Relaxed surfaces of CuBSe2 (I-42d)

Miller indices refer to the conventional cell with roughly a = 5.3 Å, c = 9.6 Å. A slab's termination, or an adsorbate's site, needn't be the most stable one. Unless it was free, the lattice is the bulk crystal's, which may come from another functional.

A (001) slab (6 B, 6 Cu and 12 Se atoms), relaxed in r2SCAN+rVV10:
24
Lattice="5.2678 0 0 0 5.2678 0 0 0 28.5968" pbc="T T F"
Se 1.487 3.198 6.741
Cu 0.493 4.423 8.445
B 2.139 2.869 8.473
Se 1.48 1.187 9.448
Se 3.621 3.947 9.436
Cu 5.257 2.652 10.585
B 2.65 0.023 10.717
Se 3.956 1.102 11.889
Se 1.32 4.176 11.892
Cu 2.627 2.63 13.11
B 5.265 5.265 13.086
Se 1.069 1.317 14.298
Se 4.185 3.951 14.298
Cu 2.627 0.004 15.487
B 5.265 2.636 15.511
Se 3.956 1.532 16.708
Se 1.32 3.725 16.705
B 2.65 2.611 17.879
Cu 5.257 5.25 18.011
Se 1.48 1.447 19.149
Se 3.621 3.955 19.161
B 2.139 5.033 20.124
Cu 0.493 3.479 20.152
Se 1.487 4.704 21.856

A (110) slab (10 B, 10 Cu and 20 Se atoms), relaxed in r2SCAN+rVV10 with the first 16 atoms held:
40
Lattice="6.0907 0 0 -1.5346 5.8942 0 0 0 31.2432" pbc="T T F"
Se 2.568 5.292 12.657
B 0 0 12.828
Cu 2.278 2.947 12.828
Se 0.082 2.075 12.998
Se -0.686 5.023 14.52
Cu 3.045 0 14.69
B -0.767 2.947 14.69
Se 3.336 2.345 14.861
Se 0.29 2.345 16.382
Cu 0 0 16.553
B 2.278 2.947 16.553
Se 2.36 5.023 16.723
Se 3.127 2.075 18.245
B 3.045 0 18.415
Cu -0.767 2.947 18.415
Se -0.477 5.292 18.586
Se -0.619 4.946 6.673
Se 3.255 2.538 7.38
Cu 2.703 0.204 7.621
B 5.102 3.397 7.772
Cu -1.387 5.599 8.823
Se 0.242 2.261 8.907
B 2.204 2.948 9.105
Se 2.374 5.024 9.304
Se 3.11 2.089 10.797
B 3.061 0.019 10.977
Cu 5.313 2.947 10.962
Se -0.47 5.304 11.104
Se 2.575 5.304 20.139
B 0.016 0.019 20.266
Cu 2.268 2.947 20.281
Se 0.065 2.089 20.447
Se -0.671 5.024 21.939
B 5.25 2.948 22.139
Se 3.287 2.261 22.336
Cu 1.658 5.599 22.421
B 2.057 3.397 23.471
Cu 5.748 0.204 23.622
Se 0.21 2.538 23.863
Se 2.426 4.946 24.57
